Relaxed structures: amorphous SiO2/HfO2 with an oxide layer of 50% W and 50% Yb

Each slab has the added oxide between SiO2 below and HfO2 above. Learned potentials melted, quenched and relaxed it. DFT then relaxed only its middle, for up to 12 steps.

A slab (Hf24O114Si24W4Yb4), relaxed in r2SCAN:
170
Lattice="10.5 0 0 0 10.5 0 0 0 30" pbc="T T F"
O 1.002 2.716 5.302
O 2.278 7.878 5.324
O 2.104 0.169 5.365
O 9.487 4.816 5.42
O 1.642 5.239 5.431
O 3.65 2.209 5.567
O 10.461 9.365 5.627
Si 0.465 4.179 5.845
Si 2.14 1.703 5.917
Si 1.547 9.244 5.906
O 4.192 6.049 6.01
Si 2.596 6.413 6.029
O 9.032 7.354 6.01
O 7.857 9.764 5.973
O 6.905 5.936 6.068
O 5.622 3.816 6.166
O 6.033 1.217 6.339
Si 8.516 5.862 6.281
Si 9.152 8.893 6.439
Si 4.952 2.414 6.515
Si 5.515 5.344 6.682
Si 6.982 0.121 7.041
O 0.287 3.91 7.435
O 1.738 9.137 7.51
O 2.01 1.713 7.553
O 2.138 6.531 7.584
O 8.753 5.523 7.845
O 6.092 9.52 7.871
O 8.085 0.843 8.025
O 4.447 2.524 8.066
O 9.304 9.105 8.074
O 5.449 5.414 8.318
O 3.814 0.083 8.433
Si 2.284 7.912 8.406
Si 9.769 4.477 8.535
Si 3.244 1.565 8.595
O 3.886 8.082 8.655
Si 4.805 9.402 8.842
Si 8.972 10.373 9.051
O 8.911 3.323 9.283
O 0.129 5.275 9.626
O 1.427 7.779 9.742
O 10.344 0.277 9.899
Si 5.412 5.123 9.932
O 2.762 2.056 10.033
O 7.92 10.154 10.273
O 4.133 4.219 10.406
O 6.816 4.449 10.434
O 5.177 9.592 10.394
Si 8.152 3.566 10.709
O 5.197 6.511 10.74
Si 2.985 3.301 11.059
Si 0.258 4.965 11.198
O 7.712 2.155 11.348
Si 1.403 7.668 11.349
O 1.577 4.036 11.383
Si 0.19 0.01 11.512
Si 7.872 0.558 11.637
O 9.322 4.29 11.643
O 2.935 7.574 11.821
O 0.628 8.988 11.84
O 0.566 6.385 11.918
Si 5.239 9.731 12.003
O 1.403 0.91 12.098
Si 4.435 6.983 12.106
O 9.325 0.336 12.325
O 6.563 0.061 12.432
O 3.408 2.586 12.461
O 3.904 10.488 12.52
O 5.282 8.26 12.663
Si 2.821 1.119 12.863
O 4.309 5.816 13.18
O 2.571 1.119 14.478
O 8.265 1.141 14.747
O 6.225 3.115 15.019
Yb 3.596 5.308 15.017
O 2.028 3.67 15.123
O 9.26 3.917 15.117
W 7.941 2.694 15.409
O 1.771 6.325 15.78
O 0.329 1.454 15.954
W 2.023 2.05 16.016
O 4.04 7.237 16.011
O 0.758 8.889 16.134
Yb 0.318 4.797 16.306
O 9.548 6.545 16.359
O 5.134 4.985 16.47
O 3.27 9.504 16.546
W 2.22 7.991 16.61
O 3.87 2.047 16.702
O 7.407 7.716 17.014
O 7.552 2.699 17.202
Hf 5.537 3.136 17.168
Hf 5.581 6.838 17.22
O 8.299 10.434 17.424
O 1.501 3.348 17.486
Yb 10.31 10.437 17.469
O 1.932 0.854 17.786
W 8.748 6.826 17.908
Hf 3.841 0.098 18.122
O 7.242 5.576 18.24
O 5.357 9.055 18.221
O 5.569 1.13 18.333
O 10.136 5.232 18.369
O 1.927 7.767 18.362
O 9.698 8.236 18.629
O 4.598 6.576 18.871
Hf 7.164 10.27 18.899
O 5.233 3.958 18.968
O 10.338 1.546 19.064
Hf 1.674 2.472 19.279
O 3.463 1.685 19.723
O 7.147 8.346 19.741
O 7.325 1.759 19.807
O 2.24 4.5 19.782
O 3.428 9.463 19.779
Hf 7.125 4.903 20.183
O 8.705 6.258 20.195
Hf 5.163 8.252 20.156
Hf 5.385 1.744 20.348
Hf 10.414 5.016 20.304
Hf 3.977 5.234 20.34
O 8.657 10.332 20.378
O 8.731 3.768 20.506
Hf 1.938 8.362 20.484
Hf 9.175 1.736 20.651
Yb 9.051 8.351 20.814
O 5.704 10.283 20.91
O 0.537 3.083 20.976
O 5.926 6.382 20.999
O 0.589 6.838 20.996
O 3.447 7.038 20.954
O 0.714 9.815 20.992
O 5.748 3.538 21.146
O 2.163 1.477 22.636
O 7.41 1.473 22.623
O 2.166 4.975 22.642
O 7.413 4.98 22.626
O 2.163 8.47 22.635
O 7.412 8.472 22.63
O 4.883 1.466 22.824
O 10.139 1.476 22.825
O 4.889 4.968 22.832
O 10.14 4.972 22.829
O 4.887 8.466 22.83
O 10.138 8.473 22.823
Hf 0.757 3.224 23.124
Hf 6 3.217 23.107
Hf 0.757 6.723 23.12
Hf 6.006 6.718 23.118
Hf 0.754 10.223 23.115
Hf 6.001 10.218 23.113
Hf 3.419 1.465 24.22
Hf 8.666 1.472 24.209
Hf 3.422 4.965 24.226
Hf 8.667 4.972 24.212
Hf 3.419 8.464 24.221
Hf 8.669 8.473 24.212
O 2.127 3.217 24.599
O 4.571 3.212 24.643
O 7.375 3.225 24.575
O 9.815 3.221 24.645
O 2.127 6.724 24.597
O 4.571 6.714 24.648
O 7.376 6.723 24.591
O 9.816 6.724 24.639
O 2.127 10.222 24.587
O 4.57 10.215 24.645
O 7.375 10.228 24.581
O 9.816 10.223 24.638

A slab (Hf24O114Si24W4Yb4), relaxed in r2SCAN:
170
Lattice="10.5 0 0 0 10.5 0 0 0 30" pbc="T T F"
O 3.56 4.599 5.234
O 1.228 3.155 5.436
O 6.222 5.467 5.488
O 5.62 2.829 5.56
O 1.014 5.761 5.587
O 0.452 0.403 5.831
O 6.392 0.08 5.945
Si 5.069 4.354 5.88
Si 2.032 4.522 5.885
O 8.871 6.285 5.901
O 6.923 8.059 6.009
O 0.21 8.219 6.091
Si 7.275 6.494 6.243
Si 0.953 1.858 6.397
Si 10.4 6.647 6.388
Si 6.131 1.59 6.512
Si 7.186 9.444 6.824
Si 10.399 9.663 6.764
O 8.786 9.761 6.934
O 2.431 1.623 7.007
O 7.603 1.926 7.071
O 10.278 2.245 7.452
O 4.848 4.446 7.487
O 2.263 4.556 7.497
O 5.017 1.381 7.665
O 8.531 4.134 7.827
O 7.056 6.276 7.834
Si 8.781 2.547 7.959
O 0.083 6.417 7.998
Si 3.51 1.493 8.199
O 0.661 9.747 8.209
O 6.623 9.384 8.359
Si 3.548 4.322 8.456
Si 7.683 5.137 8.765
O 3.064 0.186 9.008
O 3.448 2.837 9.104
Si 1.718 9.877 9.45
O 8.451 2.217 9.502
Si 10.361 6.126 9.603
O 3.486 5.286 9.727
O 8.806 5.798 9.735
O 6.664 4.559 9.844
O 8.733 9.724 9.801
Si 7.103 9.584 9.884
O 0.893 4.956 10.08
O 2.369 8.537 10.133
O 0.726 0.103 10.537
O 6.652 0.529 10.536
O 6.569 8.302 10.713
Si 2.328 5.017 10.848
O 0.052 7.268 10.766
Si 7.66 1.787 10.869
Si 9.684 10.326 10.973
Si 6.896 4.662 11.486
O 8.98 1.137 11.647
Si 2.734 7.9 11.604
O 6.866 2.961 11.67
O 2.566 3.685 11.74
O 5.772 5.88 11.787
O 2.443 6.312 11.782
Si 5.809 7.516 11.928
O 4.281 8.116 11.983
O 9.592 9.218 12.123
Si 0.031 7.927 12.255
O 8.131 5.101 12.383
O 1.576 8.484 12.62
O 0.503 2.694 13.192
O 6.593 7.934 13.291
W 2.766 3.094 13.529
O 10.081 7.237 13.637
O 4.524 3.292 13.722
O 2.631 1.413 13.892
O 8.29 1.958 13.98
W 9.996 1.576 14.145
O 10.434 10.298 14.333
Yb 8.475 5.763 14.352
O 5.979 10.391 14.394
O 2.146 4.311 14.779
Yb 6.258 2.488 14.958
W 6.086 8.73 14.999
Hf 0.551 8.518 15.201
O 7.459 4.159 15.332
O 4.401 8.262 15.288
O 10.16 5.035 15.453
O 6.915 6.82 15.542
O 1.743 6.83 15.555
Si 1.198 5.262 15.762
O 10.35 2.073 15.85
O 7.458 1.493 16.415
O 1.779 9.346 16.459
O 5.289 3.614 16.592
O 9.79 8.034 16.571
O 6.838 9.232 16.586
Hf 6.331 5.403 16.863
O 2.68 2.336 17.014
Hf 3.204 7.683 16.971
Hf 8.808 2.855 17.14
O 4.287 5.948 17.069
O 1.609 4.91 17.29
Yb 1.274 0.906 17.521
O 9.444 10.32 17.609
Hf 3.603 3.855 17.72
O 8.069 4.568 17.729
Hf 7.437 0.168 17.918
O 4.163 9.158 17.868
O 10.329 2.29 18.41
W 9.629 8.566 18.428
O 6.535 6.321 18.708
O 2.323 7.115 18.691
O 7.901 1.998 18.773
O 9.742 6.708 18.801
O 5.702 0.453 19.003
O 2.868 0.662 19.119
Si 4.221 10.223 19.1
O 7.965 8.928 19.181
O 4.663 3.136 19.294
Hf 0.985 5.47 19.265
O 0.52 9.088 19.357
O 2.326 4.013 19.574
Hf 8.162 5.392 19.634
O 9.968 4.373 19.985
Hf 6.217 2.256 20.396
Hf 9.479 2.419 20.386
Yb 6.146 7.762 20.398
O 4.239 9.201 20.374
Hf 2.761 2.297 20.507
O 7.521 3.774 20.541
Hf 2.799 7.726 20.587
O 0.863 1.648 20.89
O 1.222 6.473 20.943
O 4.34 6.629 20.918
O 7.918 1.207 21.029
O 7.793 6.666 21.038
O 4.449 1.394 21.088
O 2.644 2.565 22.627
O 6.147 2.568 22.624
O 9.638 2.571 22.628
O 2.66 7.814 22.62
O 6.153 7.817 22.62
O 9.646 7.819 22.626
O 2.649 0.039 22.816
O 6.153 0.042 22.815
O 9.651 0.041 22.818
O 2.652 5.287 22.819
O 6.152 5.289 22.822
O 9.652 5.292 22.829
Hf 0.9 1.155 23.109
Hf 4.401 1.156 23.104
Hf 7.9 1.16 23.107
Hf 0.905 6.402 23.109
Hf 4.404 6.405 23.106
Hf 7.901 6.408 23.112
Hf 2.65 3.818 24.212
Hf 6.149 3.819 24.212
Hf 9.648 3.819 24.216
Hf 2.655 9.067 24.204
Hf 6.153 9.07 24.204
Hf 9.652 9.071 24.209
O 0.894 2.522 24.582
O 4.399 2.525 24.579
O 7.893 2.526 24.584
O 0.904 4.965 24.642
O 4.398 4.968 24.637
O 7.899 4.969 24.641
O 0.909 7.773 24.576
O 4.408 7.775 24.577
O 7.898 7.777 24.584
O 0.902 10.214 24.635
O 4.402 10.218 24.629
O 7.904 10.22 24.632

A slab (Hf24O114Si24W4Yb4), relaxed in r2SCAN:
170
Lattice="10.5 0 0 0 10.5 0 0 0 30" pbc="T T F"
O 8.038 7.598 5.271
O 9.515 9.741 5.294
O 1.297 8.131 5.357
O 1.598 0.231 5.521
O 1.614 5.299 5.474
O 8.597 4.931 5.657
O 2.584 2.646 5.771
O 6.602 9.758 5.75
Si 8.099 9.102 5.901
Si 0.568 9.525 5.854
O 4.185 0.449 6.232
Si 8.619 6.443 6.235
Si 1.216 6.733 6.198
O 0.085 3.268 6.269
Si 1.607 3.85 6.279
Si 2.69 1.112 6.354
O 10.165 6.702 6.637
Si 9.147 3.828 6.733
O 7.977 2.748 6.899
Si 5.559 10.349 6.89
O 2.138 6.81 7.533
O 8.351 9.051 7.513
O 0.426 9.484 7.481
O 6.371 1.012 7.637
O 7.773 6.522 7.608
O 2.039 4.202 7.797
O 2.243 1.185 7.923
O 9.152 0.88 8.099
Si 7.746 1.691 8.094
O 5.19 9.317 8.122
O 9.245 4.48 8.241
Si 9.56 9.828 8.269
Si 2.451 5.575 8.545
Si 8.066 5.465 8.789
O 4.051 5.562 8.791
O 6.657 4.666 8.868
Si 2.593 1.122 9.504
O 7.565 2.144 9.638
Si 4.789 9.631 9.638
O 4.119 0.582 9.713
Si 5.35 5.213 9.667
O 9.515 9.374 9.81
O 1.631 5.764 9.916
O 2.519 2.563 10.247
O 8.556 6.122 10.166
O 1.626 0.106 10.319
O 3.934 8.385 10.311
O 5.893 6.57 10.363
O 6.102 9.288 10.591
O 4.991 4.144 10.804
Si 5.327 7.89 11.064
Si 7.538 1.873 11.227
Si 9.142 9.623 11.362
Si 1.433 5.75 11.53
O 8.227 0.447 11.584
Si 8.906 6.623 11.646
O 6.006 1.897 11.787
Si 2.244 2.842 11.841
O 10.46 6.37 11.912
O 8.473 8.195 11.912
Si 1.451 0.013 11.968
O 8.249 3.172 11.955
O 1.392 4.189 12.006
Si 5.17 3.255 12.135
O 10.491 9.835 12.209
O 2.563 6.545 12.3
O 1.429 1.585 12.442
O 3.673 2.955 12.638
O 5.306 7.648 12.64
O 2.579 9.693 12.722
O 7.97 5.812 12.768
O 6.109 4.072 13.222
Si 7.766 4.163 13.164
Yb 3.203 7.96 13.605
Yb 6.657 7.364 14.242
O 8.486 3.901 14.544
O 4.367 6.39 14.83
O 1.242 7.636 14.825
O 5.226 8.968 14.776
O 4.041 0.943 14.891
O 8.734 7.831 15.019
O 1.033 0.411 15.094
O 7.007 0.529 15.4
O 4.577 3.622 15.825
W 2.481 0.805 15.948
O 6.802 5.673 15.887
W 10.321 7.655 15.88
W 5.397 10.451 15.893
W 5.012 5.269 16.06
Yb 8.558 4.212 16.619
O 3.021 9.814 16.743
O 10.273 6.098 16.819
O 9.832 2.501 17.034
O 0.022 9.006 17.046
Yb 8.362 0.986 17.064
O 2.011 2.112 17.126
O 5.962 9.234 17.209
O 5.047 1.172 17.316
O 7.234 2.699 17.46
O 4.536 5.767 17.735
Hf 0.497 2.213 18.581
O 9.709 0.438 18.717
O 9.041 4.681 18.691
O 7.202 0.51 18.922
Hf 5.822 2.154 18.924
O 1.292 4.101 19.027
O 1.598 7.492 18.983
O 1.642 0.508 19.07
O 6.987 7.51 19.059
O 9.63 7.639 19.054
Hf 0.121 5.869 19.215
Hf 0.415 9.276 19.196
Hf 5.916 9.313 19.199
O 6.346 4.184 19.301
Hf 5.613 6.053 19.472
O 4.521 7.953 19.692
O 3.948 2.663 19.786
O 4.753 0.284 19.898
O 9.474 2.477 20.225
Hf 8.146 4.111 20.424
Hf 8.492 0.687 20.507
Hf 2.957 0.762 20.51
Hf 2.696 4.049 20.5
O 3.995 5.624 20.545
Hf 2.823 7.425 20.526
Hf 8.351 7.615 20.58
O 9.419 5.804 20.837
O 9.612 9.431 20.771
O 6.986 2.252 20.898
O 1.957 9.315 20.913
O 1.718 2.325 21.046
O 1.534 5.825 20.976
O 7.027 9.33 20.971
O 6.921 5.918 21.054
O 2.873 0.586 22.633
O 8.124 0.585 22.637
O 2.871 4.085 22.635
O 8.123 4.085 22.639
O 2.873 7.585 22.632
O 8.125 7.584 22.638
O 0.345 0.585 22.826
O 5.595 0.586 22.83
O 0.343 4.086 22.83
O 5.593 4.083 22.829
O 0.344 7.586 22.829
O 5.597 7.584 22.829
Hf 1.459 2.337 23.117
Hf 6.711 2.335 23.122
Hf 1.459 5.837 23.116
Hf 6.71 5.833 23.12
Hf 1.46 9.335 23.114
Hf 6.711 9.335 23.119
Hf 4.123 0.584 24.219
Hf 9.376 0.584 24.221
Hf 4.122 4.083 24.22
Hf 9.373 4.085 24.223
Hf 4.124 7.584 24.216
Hf 9.374 7.585 24.222
O 0.021 2.333 24.643
O 2.828 2.337 24.591
O 5.27 2.334 24.646
O 8.08 2.337 24.597
O 0.021 5.835 24.644
O 2.827 5.84 24.59
O 5.268 5.833 24.642
O 8.078 5.836 24.596
O 0.022 9.335 24.642
O 2.829 9.338 24.589
O 5.27 9.333 24.642
O 8.079 9.338 24.595

A slab (Hf24O114Si24W4Yb4), relaxed in r2SCAN:
170
Lattice="10.5 0 0 0 10.5 0 0 0 30" pbc="T T F"
O 6.117 7.909 5.314
O 3.55 8.438 5.252
O 0.806 8.001 5.447
O 8.722 7.001 5.485
O 2.307 5.9 5.693
O 5.354 0.035 5.911
Si 2.321 7.546 5.874
Si 4.986 8.916 5.939
O 6.654 5.325 5.954
Si 7.18 6.887 6.044
O 6.625 2.439 6.316
Si 10.06 7.42 6.351
Si 6.469 0.862 6.836
O 7.717 10.283 6.78
O 0.992 3.598 6.887
Si 6.401 3.985 6.897
Si 1.484 5.181 6.942
O 0.138 6.085 7.111
O 9.618 8.591 7.402
O 4.889 4.062 7.466
O 7.299 7.582 7.53
O 2.421 7.739 7.489
O 4.834 8.659 7.545
Si 8.091 9.01 7.767
O 7.447 4.266 8.096
Si 1.266 2.675 8.222
O 2.571 5.163 8.168
O 0.709 1.144 8.335
Si 3.432 8.661 8.339
O 2.777 10.134 8.332
O 2.889 2.609 8.413
O 6.251 1.048 8.461
Si 3.678 4.028 8.533
Si 1.496 0.087 9.237
O 7.704 9.52 9.255
O 0.777 3.46 9.54
O 9.497 5.253 9.506
Si 7.956 4.768 9.582
O 0.493 9.366 9.645
Si 6.602 0.122 9.781
O 3.419 7.899 9.764
O 4.278 4.265 10.008
O 1.352 6.094 10.062
Si 0.354 4.846 10.233
O 7.346 6.058 10.398
O 7.873 3.474 10.509
O 5.366 9.889 10.566
O 1.757 0.85 10.668
Si 2.514 6.991 10.749
O 7.197 1.031 10.941
O 9.668 1.594 11.007
O 9.242 7.958 11.082
Si 0.108 8.77 11.104
Si 8.195 2.196 11.43
Si 4.057 4.561 11.601
Si 7.889 7.088 11.566
O 1.495 8.003 11.57
Si 0.507 1.082 11.708
O 3.419 6.067 11.684
O 0.291 4.49 11.825
O 6.618 8.032 11.851
Si 5.419 9.099 12.03
O 2.824 3.61 12.115
O 0.254 10.015 12.239
O 5.334 4.338 12.502
O 4.003 8.515 12.473
Si 1.349 3.655 12.723
O 0.868 2.11 12.896
O 8.436 6.357 12.92
O 8.029 2.521 12.974
O 5.844 10.094 13.338
Yb 2.224 9.122 13.385
O 3.271 0.43 13.593
O 0.532 7.505 13.926
O 8.252 8.739 13.89
Yb 6.54 3.538 14.013
O 1.353 4.411 14.211
Si 4.703 0.488 14.251
W 9.339 7.303 14.442
O 5.444 1.86 14.594
Yb 7.115 9.649 15.278
O 9.141 5.922 15.496
O 2.003 9.244 15.481
O 2.151 2.115 15.559
O 5.795 5.062 15.618
O 4.836 10.012 15.664
O 7.954 3.023 15.78
W 1.425 3.608 15.884
O 10.078 0.814 16.093
O 9.489 8.565 16.05
O 6.81 7.735 16.209
O 4.102 7.253 16.606
W 5.694 6.446 16.711
W 8.897 1.972 16.812
O 10.383 3.315 16.785
Hf 0.484 9.508 16.848
O 7.567 0.614 16.908
Hf 3.387 9.248 16.906
O 2.499 4.359 17.132
O 2.333 0.326 17.469
O 1.742 8.07 17.69
O 6.122 6.126 18.457
O 8.828 2.074 18.701
O 0.403 10.113 18.832
O 6.051 9.095 18.912
O 8.774 6.149 19.004
Yb 7.399 0.294 19.085
O 3.59 2.301 19.09
O 3.609 5.79 19.135
O 8.641 9.135 19.097
O 3.373 9.204 19.146
Hf 2.472 4.043 19.19
Hf 2.221 7.304 19.441
Hf 7.461 7.557 19.415
Hf 2.102 0.725 19.454
O 1.049 2.595 19.482
O 1.103 5.461 19.591
O 5.854 0.685 20.45
O 5.884 3.987 20.461
Hf 9.884 5.913 20.539
Hf 4.814 9.271 20.542
Hf 9.894 2.191 20.589
Hf 4.927 5.711 20.649
O 0.642 7.745 20.566
Hf 10.021 9.425 20.575
Hf 4.803 2.348 20.683
O 5.985 7.424 20.816
O 0.693 0.588 21.015
O 8.626 0.593 20.987
O 9.18 4.036 21.037
O 3.423 0.519 21.072
O 3.36 4.061 21.084
O 3.465 7.553 21.094
O 8.649 7.586 21.131
O 4.62 2.32 22.724
O 9.869 2.317 22.723
O 4.621 5.809 22.723
O 9.869 5.814 22.722
O 4.623 9.31 22.718
O 9.875 9.312 22.722
O 2.09 2.313 22.913
O 7.34 2.314 22.917
O 2.091 5.812 22.914
O 7.342 5.812 22.919
O 2.095 9.313 22.921
O 7.346 9.311 22.911
Hf 3.207 0.564 23.203
Hf 8.459 0.564 23.199
Hf 3.21 4.063 23.205
Hf 8.459 4.063 23.205
Hf 3.21 7.561 23.201
Hf 8.462 7.562 23.204
Hf 0.621 2.313 24.308
Hf 5.872 2.313 24.31
Hf 0.623 5.812 24.308
Hf 5.872 5.811 24.311
Hf 0.622 9.312 24.31
Hf 5.875 9.31 24.303
O 1.766 0.564 24.732
O 4.575 0.565 24.674
O 7.017 0.56 24.724
O 9.823 0.566 24.675
O 1.77 4.06 24.731
O 4.577 4.07 24.683
O 7.021 4.059 24.735
O 9.827 4.07 24.681
O 1.772 7.56 24.731
O 4.579 7.563 24.673
O 7.022 7.564 24.731
O 9.829 7.564 24.68

A slab (Hf24O114Si24W4Yb4), relaxed in r2SCAN:
170
Lattice="10.5 0 0 0 10.5 0 0 0 30" pbc="T T F"
O 10.174 3.996 5.377
O 0.719 6.55 5.445
O 10.313 9.225 5.537
O 7.575 3.194 5.679
O 9.475 1.37 5.768
O 2.319 4.42 5.755
O 6.128 1.006 5.855
O 4.923 3.544 6.029
Si 0.816 5 6.009
Si 9.132 2.937 6.085
Si 0.765 8.012 6.148
O 2.261 8.677 6.208
O 4.152 6.164 6.297
Si 10.264 0.127 6.422
Si 6.217 2.586 6.356
O 5.412 8.695 6.431
Si 3.755 4.588 6.528
O 3.888 0.28 6.608
O 1.303 0.606 6.638
Si 5.433 10.312 6.749
Si 2.505 10.096 7.011
Si 4.936 7.294 7.174
O 0.504 5.069 7.607
O 6.242 6.45 7.621
O 9.269 3.171 7.689
O 0.287 7.834 7.693
O 9.679 10.195 7.884
O 6.409 2.52 7.981
O 8.171 8.088 8.042
O 3.454 4.271 8.092
O 6.099 10.469 8.232
Si 9.619 8.668 8.442
Si 9.75 4.507 8.474
O 4.032 7.667 8.478
O 8.523 5.543 8.601
Si 7.463 6.754 8.614
O 2.544 9.824 8.603
Si 6.594 1.3 9.042
Si 4.107 3.257 9.359
Si 3.11 8.552 9.436
O 5.056 1.859 9.672
O 7.863 1.282 9.962
O 2.679 2.816 10.004
O 10.181 4.179 9.989
O 9.577 8.446 10.072
O 7.194 7.204 10.179
O 1.964 7.627 10.192
O 4.902 4.336 10.286
O 3.684 9.051 10.931
Si 8.246 8.15 11.016
O 9.97 0.52 11.275
Si 8.347 0.623 11.375
O 7.665 9.644 11.389
Si 2.408 2.647 11.588
Si 10.366 4.423 11.599
Si 2.42 8.265 11.643
O 2.072 1.079 11.899
Si 4.971 4.128 11.901
O 1.101 3.45 12.05
O 0.218 5.922 12.005
Si 0.739 0.281 12.238
O 1.148 9.176 12.191
O 3.768 3.109 12.355
O 6.403 3.655 12.431
O 9.024 3.889 12.362
O 4.638 5.601 12.453
O 8.501 7.511 12.488
O 7.894 1.523 12.611
O 2.685 7.308 12.922
Si 7.797 3.108 13.087
Yb 0.068 7.371 13.451
Si 3.973 6.479 13.614
O 0.185 0.686 13.728
O 5.087 7.468 14.155
Yb 7.156 7.793 14.224
O 6.408 9.808 14.453
O 7.785 3.241 14.678
O 9.034 8.84 14.704
O 3.355 5.483 14.756
O 1.004 8.913 14.866
O 10.398 5.976 15.014
W 10.116 10.231 15.222
O 3.652 9.959 15.532
O 8.771 0.797 15.803
O 7.898 6.572 15.87
W 5.388 9.798 15.909
W 9.487 6.161 16.563
Yb 8.076 2.606 16.651
W 3.38 5.315 16.652
O 5.789 8.259 16.745
Yb 2.12 8.958 16.659
O 0.564 0.127 16.767
O 3.093 7.115 16.796
O 5.884 0.748 16.866
O 4.939 4.388 16.86
O 1.953 4.352 17.04
O 0.109 7.591 17.033
O 9.545 4.351 17.073
O 9.418 2.19 18.511
O 6.809 2.609 18.471
O 9.021 6.414 18.523
O 3.822 5.648 18.643
O 4.142 9.539 18.562
O 1.458 2.23 18.663
O 1.487 9.29 18.7
O 4.265 2.393 18.817
Hf 0.385 3.915 18.8
O 6.406 5.985 18.765
O 9.454 9.435 18.837
O 6.661 9.513 18.825
Hf 5.559 7.825 18.946
Hf 0.275 0.559 18.988
Hf 5.53 0.757 18.994
Hf 5.411 4.184 19.002
O 1.038 5.852 18.96
Hf 0.173 7.69 19.153
Hf 2.851 2.308 20.228
Hf 8.159 2.497 20.162
Hf 7.957 5.979 20.2
Hf 2.908 9.365 20.221
Hf 2.662 5.83 20.28
Hf 8.08 9.504 20.261
O 6.991 0.842 20.405
O 1.733 4.005 20.4
O 6.967 4.173 20.424
O 9.529 4.159 20.402
O 1.734 0.559 20.454
O 1.733 7.662 20.539
O 4.272 7.676 20.544
O 6.955 7.733 20.457
O 4.281 0.595 20.67
O 9.529 0.737 20.667
O 4.25 4.202 20.697
O 9.441 7.627 20.743
O 3.126 2.422 22.318
O 8.377 2.424 22.323
O 3.117 5.908 22.321
O 8.367 5.908 22.323
O 3.124 9.412 22.32
O 8.376 9.411 22.321
O 0.4 2.413 22.513
O 5.651 2.417 22.515
O 0.394 5.91 22.517
O 5.643 5.916 22.522
O 0.401 9.408 22.509
O 5.646 9.413 22.516
Hf 4.536 0.666 22.804
Hf 9.787 0.66 22.803
Hf 4.53 4.164 22.808
Hf 9.777 4.16 22.808
Hf 4.53 7.663 22.808
Hf 9.782 7.659 22.805
Hf 1.868 2.413 23.901
Hf 7.119 2.416 23.905
Hf 1.863 5.908 23.904
Hf 7.114 5.913 23.908
Hf 1.867 9.409 23.9
Hf 7.117 9.413 23.902
O 0.719 0.658 24.328
O 3.158 0.665 24.269
O 5.97 0.664 24.331
O 8.41 0.665 24.269
O 0.713 4.16 24.334
O 3.154 4.162 24.279
O 5.963 4.164 24.337
O 8.404 4.164 24.284
O 0.715 7.661 24.333
O 3.155 7.661 24.276
O 5.965 7.668 24.338
O 8.407 7.661 24.274
